Relaxed structures from a DFT study of the C54 TiSi2(001) / 7 atomic planes of N-terminated rock-salt TiN(111) / hcp Ru(0001) junction

They can include metastable forms and reference structures, such as a clean host or a free molecule. Learned potentials proposed many of the starting structures, and made any amorphous part.

The stack (28 N, 45 Ru, 30 Si and 36 Ti atoms), relaxed in r2SCAN under constraints:
139
Lattice="8.1053 0 0 -4.0527 7.0407 0 0 0 41" pbc="T T F"
Ti 2.026 1.173 6.5
Si 4.763 1.173 6.5
Si 7.395 1.173 6.5
Ti -2.026 3.52 6.5
Si 0.711 3.52 6.5
Si 3.342 3.52 6.5
Si -3.342 5.867 6.5
Si -0.711 5.867 6.5
Ti 2.026 5.867 6.5
Ti 0 0 8.64
Si 2.737 0 8.64
Si 5.368 0 8.64
Si -1.316 2.347 8.64
Si 1.316 2.347 8.64
Ti 4.053 2.347 8.64
Ti 0 4.694 8.64
Si 2.737 4.694 8.64
Si 5.368 4.694 8.64
Si 0.716 1.176 10.836
Si 3.329 1.169 10.8
Ti 6.077 1.187 10.786
Si -0.71 3.516 10.83
Ti 2.033 3.504 10.781
Si 4.768 3.521 10.796
Ti -2.03 5.87 10.794
Si 0.697 5.868 10.783
Si 3.356 5.87 10.779
Si 1.294 4.693 12.839
Si 2.765 7.033 12.84
Si 5.364 2.383 12.938
Si -1.313 4.7 12.947
Ti 4.022 4.676 12.943
Si 1.332 0.014 12.981
Ti 4.088 0.021 12.96
Si 2.73 2.3 12.957
Ti -0.005 2.347 13.056
Ti 2.03 5.864 15.013
Si -0.466 0.865 15.12
Si 4.853 1.343 15.07
Si 3.229 3.398 15.061
Si 0.481 3.803 15.137
Si 4.746 5.727 15.095
Si -0.705 5.954 15.074
Ti 6.052 3.543 15.216
Ti 2.076 1.139 15.376
N 5.463 1.865 16.704
N 2.637 2.819 16.715
N 4.982 4.877 16.701
N -0.916 6.798 16.713
N 0.32 0.923 16.772
N -0.318 3.735 16.757
N 2.027 5.829 16.927
Ti 6.67 0.487 17.848
Ti 3.189 4.493 17.847
Ti 3.766 1.462 17.858
Ti 0.877 2.523 17.867
Ti 0.296 5.555 17.883
Ti -2.628 6.507 17.918
Ti 6.085 3.482 17.966
N 4.929 0.146 19.086
N 2.038 1.147 19.074
N -0.873 2.154 19.103
N 4.343 3.173 19.096
N 1.429 4.173 19.101
N -1.447 5.17 19.111
N 3.773 6.18 19.089
Ti 0.271 0.862 20.273
Ti 5.46 1.778 20.265
Ti 2.629 2.823 20.251
Ti -0.314 3.835 20.335
Ti 4.921 4.864 20.329
Ti 2.071 5.832 20.265
Ti -0.866 6.829 20.309
N 6.66 0.483 21.455
N 3.749 1.493 21.476
N 0.887 2.499 21.478
N 6.082 3.508 21.513
N 3.177 4.487 21.481
N 0.276 5.505 21.515
N -2.598 6.51 21.512
Ti 2.019 1.138 22.707
Ti 4.366 3.168 22.71
Ti 1.446 4.189 22.702
Ti 4.942 0.119 22.79
Ti -0.9 2.157 22.813
Ti 3.782 6.209 22.807
Ti -1.437 5.177 22.983
N 0.285 0.861 23.645
N 5.46 1.791 23.645
N 2.067 5.831 23.644
N -0.23 3.805 23.81
N 4.872 4.802 23.81
N -0.871 6.917 23.809
N 2.608 2.824 24.034
Ru 2.635 1.226 25.454
Ru 1.209 3.603 25.453
Ru 3.975 3.655 25.457
Ru -0.082 1.198 25.585
Ru 5.36 1.309 25.585
Ru -1.397 3.611 25.566
Ru -2.823 5.913 25.562
Ru -0.122 6 25.564
Ru 2.543 5.982 25.583
Ru 1.285 0.496 27.62
Ru 3.96 0.487 27.619
Ru -0.089 2.826 27.62
Ru 2.607 2.828 27.624
Ru 5.282 2.844 27.62
Ru 1.257 5.143 27.619
Ru -1.445 5.176 27.629
Ru 3.953 5.173 27.62
Ru 6.661 0.481 27.655
Ru -0.095 1.261 29.776
Ru 2.614 1.268 29.767
Ru 5.313 1.265 29.776
Ru -1.444 3.61 29.758
Ru 1.258 3.604 29.767
Ru 3.952 3.614 29.768
Ru -2.798 5.957 29.758
Ru -0.093 5.96 29.759
Ru 2.605 5.959 29.776
Ru 1.258 0.481 31.894
Ru 3.959 0.481 31.894
Ru 6.661 0.481 31.894
Ru -0.093 2.828 31.894
Ru 2.609 2.828 31.894
Ru 5.31 2.828 31.894
Ru -1.444 5.175 31.894
Ru 1.258 5.175 31.894
Ru 3.959 5.175 31.894
Ru -0.093 1.264 34.024
Ru 2.608 1.264 34.024
Ru 5.31 1.264 34.024
Ru -1.444 3.611 34.024
Ru 1.258 3.611 34.024
Ru 3.959 3.611 34.024
Ru -2.795 5.958 34.024
Ru -0.093 5.958 34.024
Ru 2.608 5.958 34.024

The stack (28 N, 45 Ru, 28 Si and 35 Ti atoms), relaxed in r2SCAN under constraints:
136
Lattice="8.1053 0 0 -4.0527 7.0407 0 0 0 41" pbc="T T F"
Ti 2.026 1.173 6.5
Si 4.763 1.173 6.5
Si 7.395 1.173 6.5
Ti -2.026 3.52 6.5
Si 0.711 3.52 6.5
Si 3.342 3.52 6.5
Si -3.342 5.867 6.5
Si -0.711 5.867 6.5
Ti 2.026 5.867 6.5
Ti 0 0 8.64
Si 2.737 0 8.64
Si 5.368 0 8.64
Si -1.316 2.347 8.64
Si 1.316 2.347 8.64
Ti 4.053 2.347 8.64
Ti 0 4.694 8.64
Si 2.737 4.694 8.64
Si 5.368 4.694 8.64
Si 0.726 1.196 10.739
Si 4.749 3.552 10.748
Ti 6.101 1.137 10.783
Si -0.706 3.536 10.781
Ti 2.029 3.537 10.821
Si 3.343 5.834 10.801
Ti -2.006 5.864 10.816
Si 3.366 1.182 10.86
Si 0.741 5.849 10.892
Si 5.439 2.458 12.745
Si 1.269 0.124 12.864
Ti -0.026 2.343 12.897
Si -1.264 4.608 12.938
Si 2.619 2.306 12.964
Ti 4.112 4.667 12.991
Si 2.803 6.952 12.971
Ti 4.064 0.008 13.084
Si 1.394 4.58 13.194
Si 6.597 1.436 14.809
Si 4.111 1.964 14.84
Si -1.927 6.334 14.844
Ti 2.217 5.91 15.325
Ti -0.08 4.063 15.365
Si 4.801 4.291 15.358
N 6.749 0.646 16.387
N -1.909 3.817 16.419
N 0.536 5.681 16.448
N 0.947 2.799 16.503
N 3.457 4.753 16.466
N -2.389 6.746 16.473
N 3.902 1.731 16.559
Ti 2.083 1.495 17.478
Ti 5.026 0.311 17.595
Ti -0.756 2.351 17.614
Ti -1.189 5.44 17.648
Ti 3.996 6.438 17.644
Ti 4.479 3.389 17.749
Ti 1.663 4.374 17.652
N 3.35 0.05 18.841
N 0.464 1.069 18.794
N 5.652 2.042 18.838
N 2.772 3.027 18.846
N -0.142 4.062 18.837
N 5.113 5.101 18.848
N 2.194 6.081 18.824
Ti 6.847 0.725 19.988
Ti 3.94 1.679 20.039
Ti 1.018 2.75 19.976
Ti -1.89 3.749 20.041
Ti 3.329 4.757 20.014
Ti -2.439 6.754 20.015
Ti 0.473 5.731 20.071
N 5.072 0.373 21.248
N 2.199 1.382 21.24
N -0.708 2.39 21.186
N 4.5 3.408 21.215
N 1.63 4.405 21.227
N -1.276 5.426 21.246
N 3.93 6.409 21.213
Ti 2.767 3.061 22.442
Ti 2.189 6.112 22.443
Ti 0.48 1.083 22.546
Ti 5.68 2.029 22.545
Ti -0.144 4.067 22.53
Ti 5.102 5.066 22.468
Ti 3.349 0.041 22.707
N 6.87 0.703 23.381
N 1.028 2.77 23.383
N -1.892 3.705 23.383
N 3.917 1.785 23.541
N 0.511 5.719 23.547
N -2.491 6.718 23.545
N 3.353 4.744 23.765
Ru 3.376 3.145 25.196
Ru 1.947 5.523 25.191
Ru 4.712 5.576 25.195
Ru 1.967 0.791 25.303
Ru 4.667 0.878 25.301
Ru 7.335 0.859 25.321
Ru 0.656 3.116 25.321
Ru 6.098 3.226 25.322
Ru -0.659 5.531 25.302
Ru 6.046 0.021 27.356
Ru 0.638 0.053 27.359
Ru 3.345 0.052 27.366
Ru -0.708 2.401 27.392
Ru 2.022 2.415 27.356
Ru 4.697 2.405 27.355
Ru 0.647 4.744 27.356
Ru 3.345 4.747 27.36
Ru -2.086 4.764 27.357
Ru 1.992 0.836 29.495
Ru 4.696 0.839 29.495
Ru 7.394 0.838 29.512
Ru 0.642 3.181 29.511
Ru 3.351 3.188 29.504
Ru 6.049 3.184 29.512
Ru -0.707 5.528 29.496
Ru 1.994 5.523 29.503
Ru 4.688 5.534 29.503
Ru 0.643 0.054 31.63
Ru 3.344 0.054 31.63
Ru 6.046 0.054 31.63
Ru -0.708 2.401 31.63
Ru 1.994 2.401 31.63
Ru 4.695 2.401 31.63
Ru -2.059 4.748 31.63
Ru 0.643 4.748 31.63
Ru 3.344 4.748 31.63
Ru 1.994 0.837 33.76
Ru 4.695 0.837 33.76
Ru 7.397 0.837 33.76
Ru 0.643 3.184 33.76
Ru 3.344 3.184 33.76
Ru 6.046 3.184 33.76
Ru -0.708 5.531 33.76
Ru 1.994 5.531 33.76
Ru 4.695 5.531 33.76

The stack (28 N, 45 Ru, 30 Si and 36 Ti atoms), relaxed in r2SCAN under constraints:
139
Lattice="8.1053 0 0 -4.0527 7.0407 0 0 0 41" pbc="T T F"
Ti 2.026 1.173 6.5
Si 4.763 1.173 6.5
Si 7.395 1.173 6.5
Ti -2.026 3.52 6.5
Si 0.711 3.52 6.5
Si 3.342 3.52 6.5
Si -3.342 5.867 6.5
Si -0.711 5.867 6.5
Ti 2.026 5.867 6.5
Ti 0 0 8.64
Si 2.737 0 8.64
Si 5.368 0 8.64
Si -1.316 2.347 8.64
Si 1.316 2.347 8.64
Ti 4.053 2.347 8.64
Ti 0 4.694 8.64
Si 2.737 4.694 8.64
Si 5.368 4.694 8.64
Si 0.724 1.177 10.8
Si 3.337 1.171 10.837
Ti 6.082 1.16 10.786
Si -0.696 3.519 10.784
Ti 2.03 3.518 10.794
Si 4.749 3.519 10.779
Ti -2.032 5.885 10.779
Si 0.71 5.872 10.829
Si 3.338 5.868 10.797
Si 5.342 2.356 12.84
Si -1.294 4.696 12.838
Si 1.314 4.69 12.947
Ti 4.085 4.713 12.945
Si 2.74 7.004 12.939
Si 1.319 0.046 12.957
Ti -0.035 2.326 12.96
Si 2.722 2.334 12.98
Ti 0.005 7.04 13.054
Ti 6.076 3.521 15.013
Si 7.311 1.001 15.071
Si 4.519 1.486 15.112
Si 0.704 3.435 15.075
Si 3.357 3.665 15.096
Si -0.49 5.588 15.138
Si -3.209 5.984 15.073
Ti 2.051 5.846 15.218
Ti 1.979 1.211 15.377
N 6.693 0.479 16.704
N 0.904 2.586 16.713
N 3.116 4.516 16.699
N -2.655 6.574 16.736
N 3.721 1.424 16.761
N 0.305 5.653 16.762
N -2.038 3.562 16.928
Ti 5.478 1.851 17.828
Ti 0.264 0.887 17.874
Ti 2.62 2.891 17.905
Ti -0.299 3.848 17.883
Ti 4.927 4.885 17.873
Ti -0.901 6.887 17.867
Ti 2.003 5.891 17.967
N 4.919 0.202 19.103
N 2 1.188 19.076
N -0.885 2.193 19.089
N 4.323 3.223 19.091
N 1.435 4.225 19.103
N -1.455 5.216 19.101
N 3.751 6.227 19.11
Ti 6.68 0.555 20.313
Ti 3.761 1.523 20.254
Ti 0.889 2.578 20.269
Ti 6.057 3.513 20.268
Ti 3.154 4.566 20.33
Ti 0.246 5.556 20.294
Ti -2.638 6.551 20.315
N 0.277 0.857 21.511
N 5.469 1.864 21.483
N 2.606 2.867 21.482
N -0.301 3.88 21.459
N 4.9 4.897 21.516
N 2.023 5.9 21.515
N -0.884 6.914 21.479
Ti 4.912 0.18 22.71
Ti 1.989 1.2 22.706
Ti 4.34 3.223 22.713
Ti -0.855 2.206 22.796
Ti 1.414 4.242 22.823
Ti -1.479 5.196 22.806
Ti 3.742 6.221 22.975
N 0.888 2.566 23.648
N 6.073 3.503 23.648
N 0.232 5.579 23.648
N 6.59 0.559 23.809
N 3.176 4.489 23.813
N -2.571 6.604 23.81
N 3.75 1.535 24.033
Ru 2.381 0.707 25.456
Ru 5.15 0.759 25.455
Ru 3.721 3.135 25.459
Ru -0.351 0.75 25.568
Ru 0.998 3.055 25.587
Ru -1.666 3.166 25.588
Ru -0.239 5.422 25.586
Ru 2.428 5.402 25.569
Ru -2.977 5.49 25.566
Ru 1.076 1.517 27.623
Ru 3.75 1.534 27.626
Ru 6.449 1.537 27.621
Ru 2.399 3.876 27.624
Ru 5.073 3.866 27.622
Ru -1.647 6.23 27.623
Ru 3.751 6.229 27.632
Ru 1.049 6.261 27.622
Ru -0.302 3.881 27.657
Ru 2.407 0.748 29.77
Ru -0.303 0.753 29.762
Ru 5.101 0.759 29.77
Ru -1.652 3.102 29.779
Ru 1.046 3.098 29.779
Ru 3.745 3.094 29.77
Ru -3.001 5.446 29.761
Ru -0.299 5.444 29.779
Ru 2.399 5.444 29.761
Ru 1.048 1.535 31.896
Ru 3.75 1.535 31.896
Ru 6.452 1.535 31.896
Ru -0.303 3.882 31.896
Ru 2.399 3.882 31.896
Ru 5.101 3.882 31.896
Ru -1.653 6.229 31.896
Ru 1.048 6.229 31.896
Ru 3.75 6.229 31.896
Ru -0.303 0.751 34.027
Ru 2.399 0.751 34.027
Ru 5.101 0.751 34.027
Ru -1.653 3.098 34.027
Ru 1.048 3.098 34.027
Ru 3.75 3.098 34.027
Ru -3.004 5.445 34.027
Ru -0.303 5.445 34.027
Ru 2.399 5.445 34.027

The stack (28 N, 45 Ru, 28 Si and 35 Ti atoms), relaxed in r2SCAN under constraints:
136
Lattice="8.1053 0 0 -4.0527 7.0407 0 0 0 41" pbc="T T F"
Ti 2.026 1.173 6.5
Si 4.763 1.173 6.5
Si 7.395 1.173 6.5
Ti -2.026 3.52 6.5
Si 0.711 3.52 6.5
Si 3.342 3.52 6.5
Si -3.342 5.867 6.5
Si -0.711 5.867 6.5
Ti 2.026 5.867 6.5
Ti 0 0 8.64
Si 2.737 0 8.64
Si 5.368 0 8.64
Si -1.316 2.347 8.64
Si 1.316 2.347 8.64
Ti 4.053 2.347 8.64
Ti 0 4.694 8.64
Si 2.737 4.694 8.64
Si 5.368 4.694 8.64
Si 0.718 1.163 10.783
Ti 6.081 1.168 10.768
Si -0.712 3.52 10.788
Ti 2.026 3.53 10.844
Si 4.77 3.5 10.779
Ti -2.025 5.853 10.845
Si 0.713 5.869 10.828
Si 3.318 5.892 10.774
Si 3.343 1.201 10.863
Ti 4.043 4.71 12.845
Ti 0.037 2.314 12.921
Si 5.451 2.38 12.864
Si 2.711 7.026 12.938
Si 1.224 0.044 12.959
Ti 4.06 0.03 13.002
Si -1.184 4.608 12.999
Si 2.767 2.42 13.058
Si 1.375 4.75 13.061
Si -2.527 5.506 14.745
Ti 4.423 3.086 15.109
Ti 2.154 1.06 15.188
Si 5.061 0.091 15.356
Si -0.558 2.062 15.353
Si 1.494 4.151 15.367
N 5.841 1.664 16.109
N 2.667 2.969 16.206
N 1.915 5.745 16.189
N -0.036 3.65 16.262
N 5.135 4.734 16.304
N 0.44 0.923 16.368
N -0.528 6.988 16.383
Ti -2.413 6.488 17.428
Ti 6.949 0.498 17.6
Ti 3.911 1.541 17.616
Ti 1.117 2.501 17.641
Ti -1.808 3.531 17.564
Ti 3.373 4.514 17.55
Ti 0.41 5.616 17.63
N 5.116 0.177 18.731
N -0.663 2.163 18.735
N 4.559 3.194 18.706
N 1.632 4.205 18.739
N -1.28 5.182 18.716
N 3.973 6.198 18.704
N 2.225 1.143 18.753
Ti 0.497 0.844 19.945
Ti 5.7 1.82 19.906
Ti -0.1 3.842 19.922
Ti 5.099 4.851 19.862
Ti 2.216 5.843 19.897
Ti -0.698 6.87 19.947
Ti 2.831 2.869 19.962
N 6.856 0.486 21.118
N -1.828 3.514 21.086
N 3.374 4.541 21.119
N 0.496 5.535 21.123
N 3.949 1.499 21.156
N 1.081 2.505 21.161
N -2.409 6.538 21.152
Ti 3.988 6.185 22.339
Ti 5.129 0.183 22.358
Ti 4.563 3.158 22.434
Ti 1.627 4.174 22.357
Ti -1.273 5.2 22.448
Ti -0.647 2.196 22.461
Ti 2.233 1.178 22.61
N 5.738 1.828 23.286
N -0.102 3.893 23.289
N 5.087 4.828 23.283
N 0.444 0.79 23.446
N 2.802 2.911 23.45
N -0.613 6.847 23.448
N 2.221 5.864 23.664
Ru 2.254 4.262 25.094
Ru 0.825 6.636 25.096
Ru 3.592 6.691 25.096
Ru 0.846 1.906 25.207
Ru 3.547 1.993 25.206
Ru 6.214 1.976 25.224
Ru -0.466 4.234 25.228
Ru 4.977 4.341 25.224
Ru -1.78 6.646 25.208
Ru 4.925 1.135 27.26
Ru -0.482 1.166 27.26
Ru 2.225 1.169 27.27
Ru -1.828 3.514 27.295
Ru 0.903 3.531 27.259
Ru 3.576 3.519 27.26
Ru -3.207 5.878 27.259
Ru -0.475 5.86 27.26
Ru 2.225 5.863 27.264
Ru 0.871 1.951 29.398
Ru 3.576 1.953 29.399
Ru 6.274 1.953 29.415
Ru -0.479 4.294 29.415
Ru 2.23 4.303 29.407
Ru 4.929 4.299 29.415
Ru -1.828 6.643 29.399
Ru 0.874 6.637 29.407
Ru 3.568 6.648 29.408
Ru -0.477 1.168 31.533
Ru 2.225 1.168 31.533
Ru 4.926 1.168 31.533
Ru -1.828 3.515 31.533
Ru 0.874 3.515 31.533
Ru 3.575 3.515 31.533
Ru -3.179 5.862 31.533
Ru -0.477 5.862 31.533
Ru 2.225 5.862 31.533
Ru 0.874 1.951 33.664
Ru 3.575 1.951 33.664
Ru 6.277 1.951 33.664
Ru -0.477 4.298 33.664
Ru 2.225 4.298 33.664
Ru 4.926 4.298 33.664
Ru -1.828 6.645 33.664
Ru 0.874 6.645 33.664
Ru 3.575 6.645 33.664

The stack (28 N, 45 Ru, 30 Si and 36 Ti atoms), relaxed in r2SCAN under constraints:
139
Lattice="8.1053 0 0 -4.0527 7.0407 0 0 0 41" pbc="T T F"
Ti 2.026 1.173 6.5
Si 4.763 1.173 6.5
Si 7.395 1.173 6.5
Ti -2.026 3.52 6.5
Si 0.711 3.52 6.5
Si 3.342 3.52 6.5
Si -3.342 5.867 6.5
Si -0.711 5.867 6.5
Ti 2.026 5.867 6.5
Ti 0 0 8.64
Si 2.737 0 8.64
Si 5.368 0 8.64
Si -1.316 2.347 8.64
Si 1.316 2.347 8.64
Ti 4.053 2.347 8.64
Ti 0 4.694 8.64
Si 2.737 4.694 8.64
Si 5.368 4.694 8.64
Si 0.717 1.175 10.832
Ti 6.047 1.211 10.765
Si -0.706 3.495 10.798
Ti 2.044 3.494 10.834
Si 4.746 3.552 10.814
Si 3.363 5.819 10.751
Ti -2.006 5.879 10.764
Si 0.718 5.867 10.83
Si 3.309 1.19 10.869
Si 2.715 6.989 12.709
Si -1.356 4.66 12.847
Si 1.415 0.014 12.909
Si 5.332 2.45 12.907
Si 1.211 4.573 12.963
Ti 4.109 0.018 13.086
Ti -0.031 2.259 13.095
Ti 3.95 4.708 13.066
Si 2.65 2.363 13.23
Si -0.114 0.255 14.942
Si 2.227 5.68 14.938
Si 5.75 0.91 14.971
Si -1.084 3.288 15.112
Si -2.781 5.004 15.115
Si -0.433 5.653 15.108
Ti 2.202 0.673 15.394
Ti 4.259 2.752 15.418
Ti 1.38 3.494 15.504
N 0.368 0.308 16.688
N 5.444 1.33 16.683
N 2.618 2.298 16.654
N 4.862 4.342 16.749
N 2.039 5.225 16.68
N -0.792 6.365 16.746
N -0.283 3.218 16.751
Ti 3.766 0.989 17.819
Ti 0.898 1.915 17.832
Ti 3.174 3.965 17.842
Ti 6.133 2.964 17.879
Ti 0.295 5.005 17.887
Ti -2.608 5.956 17.88
Ti 2.608 6.97 17.868
N -0.85 1.599 19.049
N 2.039 0.597 19.058
N 4.366 2.628 19.055
N 1.446 3.64 19.064
N -1.441 4.647 19.069
N 3.756 5.649 19.057
N 0.893 6.659 19.055
Ti 5.507 1.263 20.249
Ti -0.295 3.304 20.241
Ti 4.932 4.304 20.243
Ti -0.834 6.308 20.245
Ti 0.284 0.291 20.266
Ti 2.606 2.302 20.265
Ti 2.068 5.305 20.294
N 3.792 0.942 21.442
N 0.88 1.975 21.443
N 6.092 2.961 21.442
N -2.604 5.967 21.436
N 3.207 3.982 21.479
N 0.315 4.957 21.468
N 2.602 6.98 21.479
Ti -0.83 1.624 22.713
Ti 4.358 2.618 22.713
Ti -1.448 4.651 22.732
Ti 2.054 0.611 22.78
Ti 1.427 3.609 22.764
Ti 3.798 5.63 22.778
Ti 0.898 6.692 22.773
N 0.327 0.275 23.614
N 2.606 2.28 23.608
N -0.854 6.324 23.613
N 5.53 1.3 23.771
N -0.294 3.301 23.773
N 4.95 4.286 23.773
N 2.041 5.306 23.972
Ru 0.696 4.443 25.423
Ru 3.477 4.545 25.418
Ru 1.996 6.911 25.423
Ru 2.136 2.158 25.549
Ru -3.378 6.939 25.55
Ru 4.8 2.133 25.556
Ru -0.632 2.224 25.552
Ru -2.044 4.499 25.553
Ru -0.694 6.801 25.551
Ru 2.057 0.605 27.614
Ru 4.765 0.588 27.587
Ru 7.442 0.592 27.596
Ru 0.721 2.965 27.584
Ru 3.407 2.976 27.596
Ru 6.111 2.951 27.612
Ru -0.622 5.287 27.597
Ru 2.059 5.298 27.56
Ru 4.742 5.302 27.583
Ru -0.637 2.169 29.724
Ru 2.065 2.166 29.744
Ru 4.76 2.163 29.724
Ru -1.996 4.518 29.724
Ru 0.717 4.511 29.732
Ru 3.41 4.523 29.731
Ru -3.343 6.866 29.743
Ru -0.645 6.858 29.743
Ru 2.053 6.855 29.732
Ru 2.061 0.602 31.861
Ru 4.762 0.602 31.861
Ru 7.464 0.602 31.861
Ru 0.71 2.949 31.861
Ru 3.412 2.949 31.861
Ru 6.113 2.949 31.861
Ru -0.641 5.296 31.861
Ru 2.061 5.296 31.861
Ru 4.762 5.296 31.861
Ru -0.641 2.165 33.991
Ru 2.061 2.165 33.991
Ru 4.762 2.165 33.991
Ru -1.992 4.512 33.991
Ru 0.71 4.512 33.991
Ru 3.412 4.512 33.991
Ru -3.343 6.859 33.991
Ru -0.641 6.859 33.991
Ru 2.061 6.859 33.991

The stack (28 N, 45 Ru, 28 Si and 35 Ti atoms), relaxed in r2SCAN under constraints:
136
Lattice="8.1053 0 0 -4.0527 7.0407 0 0 0 41" pbc="T T F"
Ti 2.026 1.173 6.5
Si 4.763 1.173 6.5
Si 7.395 1.173 6.5
Ti -2.026 3.52 6.5
Si 0.711 3.52 6.5
Si 3.342 3.52 6.5
Si -3.342 5.867 6.5
Si -0.711 5.867 6.5
Ti 2.026 5.867 6.5
Ti 0 0 8.64
Si 2.737 0 8.64
Si 5.368 0 8.64
Si -1.316 2.347 8.64
Si 1.316 2.347 8.64
Ti 4.053 2.347 8.64
Ti 0 4.694 8.64
Si 2.737 4.694 8.64
Si 5.368 4.694 8.64
Si 0.721 1.16 10.779
Si 3.358 1.157 10.828
Ti 6.086 1.181 10.788
Si -0.715 3.521 10.79
Ti 2.038 3.509 10.823
Ti -2.032 5.845 10.779
Si 0.692 5.9 10.79
Si 3.321 5.883 10.811
Si 4.772 3.479 10.862
Ti 0.097 2.363 12.921
Si -1.32 4.624 12.921
Si 1.345 4.868 12.911
Si -2.749 7.031 12.895
Si 2.738 7.03 12.918
Si 2.726 2.215 12.951
Ti 4 4.685 12.995
Ti -0.034 7.002 13.029
Si 5.469 2.257 13.11
Si 1.903 3.773 14.841
Si -0.978 2.864 15.022
Si 5.264 4.191 15.067
Ti 3.885 2.024 15.335
Si 0.402 6.228 15.539
Ti -2.437 6.935 15.496
N 1.433 4.844 16.244
N 2.219 1.527 16.533
N -1.158 5.751 16.532
N 5.021 0.568 16.56
N 4.548 3.58 16.603
N 4.06 6.684 16.603
N -0.676 2.615 16.694
Ti 2.409 6.393 17.606
Ti 0.515 1.327 17.662
Ti 5.695 2.233 17.731
Ti 2.808 3.189 17.684
Ti -0.157 4.367 17.716
Ti -3.002 5.255 17.735
Ti 3.355 0.296 17.84
N 6.874 0.923 18.904
N 3.943 1.983 18.93
N 1.067 2.994 18.9
N -1.833 3.956 18.928
N 3.36 4.975 18.876
N 0.498 5.973 18.925
N -2.412 6.961 18.958
Ti 5.063 0.605 20.105
Ti 2.215 1.618 20.131
Ti -0.676 2.611 20.063
Ti 4.535 3.649 20.118
Ti 1.653 4.678 20.102
Ti -1.245 5.603 20.146
Ti 3.98 6.673 20.135
N 3.378 0.276 21.301
N 0.473 1.3 21.31
N 5.715 2.295 21.298
N 2.797 3.31 21.326
N -0.089 4.289 21.297
N -3.008 5.292 21.344
N 2.229 6.306 21.323
Ti 6.85 0.928 22.536
Ti 1.071 2.95 22.53
Ti 3.93 1.958 22.645
Ti -1.826 3.975 22.563
Ti -2.382 6.957 22.609
Ti 0.514 6.004 22.652
Ti 3.391 4.968 22.777
N 5.114 0.663 23.475
N 2.184 1.592 23.478
N -1.208 5.621 23.479
N 4.593 3.603 23.636
N 1.602 4.596 23.63
N 3.954 6.708 23.634
N -0.676 2.624 23.845
Ru 7.459 1.017 25.285
Ru 6.035 3.392 25.289
Ru 0.696 3.45 25.289
Ru 4.745 0.99 25.416
Ru 2.079 1.1 25.414
Ru 3.427 3.402 25.394
Ru 2.002 5.701 25.397
Ru -0.735 5.772 25.414
Ru 4.703 5.792 25.39
Ru 0.68 0.276 27.446
Ru 6.111 0.286 27.448
Ru 2.003 2.633 27.448
Ru 4.733 2.615 27.449
Ru -2.025 4.934 27.449
Ru 0.674 4.963 27.449
Ru 3.381 0.27 27.485
Ru -0.671 2.619 27.45
Ru 3.383 4.965 27.457
Ru 2.032 1.054 29.603
Ru 4.731 1.05 29.603
Ru 7.44 1.058 29.595
Ru 0.672 3.403 29.595
Ru 3.381 3.399 29.588
Ru 6.083 3.392 29.595
Ru -0.675 5.748 29.604
Ru 2.028 5.746 29.586
Ru 4.732 5.749 29.587
Ru 0.679 0.27 31.722
Ru 3.381 0.27 31.722
Ru 6.083 0.27 31.722
Ru -0.671 2.617 31.722
Ru 2.03 2.617 31.722
Ru 4.732 2.617 31.722
Ru -2.022 4.963 31.722
Ru 0.679 4.963 31.722
Ru 3.381 4.963 31.722
Ru 2.03 1.053 33.852
Ru 4.732 1.053 33.852
Ru 7.434 1.053 33.852
Ru 0.679 3.4 33.852
Ru 3.381 3.4 33.852
Ru 6.083 3.4 33.852
Ru -0.671 5.747 33.852
Ru 2.03 5.747 33.852
Ru 4.732 5.747 33.852

One of the parted halves (30 Si and 15 Ti atoms), relaxed in r2SCAN with the first 18 atoms held:
45
Lattice="8.1053 0 0 -4.0527 7.0407 0 0 0 41" pbc="T T F"
Ti 2.026 1.173 6.5
Si 4.763 1.173 6.5
Si 7.395 1.173 6.5
Ti -2.026 3.52 6.5
Si 0.711 3.52 6.5
Si 3.342 3.52 6.5
Si -3.342 5.867 6.5
Si -0.711 5.867 6.5
Ti 2.026 5.867 6.5
Ti 0 0 8.64
Si 2.737 0 8.64
Si 5.368 0 8.64
Si -1.316 2.347 8.64
Si 1.316 2.347 8.64
Ti 4.053 2.347 8.64
Ti 0 4.694 8.64
Si 2.737 4.694 8.64
Si 5.368 4.694 8.64
Si 0.72 1.176 10.79
Si 3.333 1.171 10.79
Ti 6.079 1.174 10.79
Si -0.721 3.519 10.79
Ti 2.026 3.521 10.79
Si 4.772 3.523 10.791
Ti -2.026 5.868 10.79
Si 0.721 5.869 10.791
Si 3.331 5.866 10.791
Ti 4.054 0.001 12.942
Si 6.801 0.007 12.941
Ti 0 2.348 12.939
Si 5.359 2.345 12.94
Si 2.747 2.35 12.939
Si -1.306 4.699 12.94
Si 1.305 4.69 12.94
Ti 4.052 4.696 12.942
Si -2.746 7.039 12.94
Ti 2.028 1.175 15.109
Si 4.771 1.187 15.089
Si 7.398 1.168 15.092
Si 0.708 3.529 15.091
Si 3.336 3.506 15.085
Ti 6.076 3.522 15.109
Si -3.338 5.886 15.091
Si -0.715 5.854 15.09
Ti 2.026 5.868 15.106
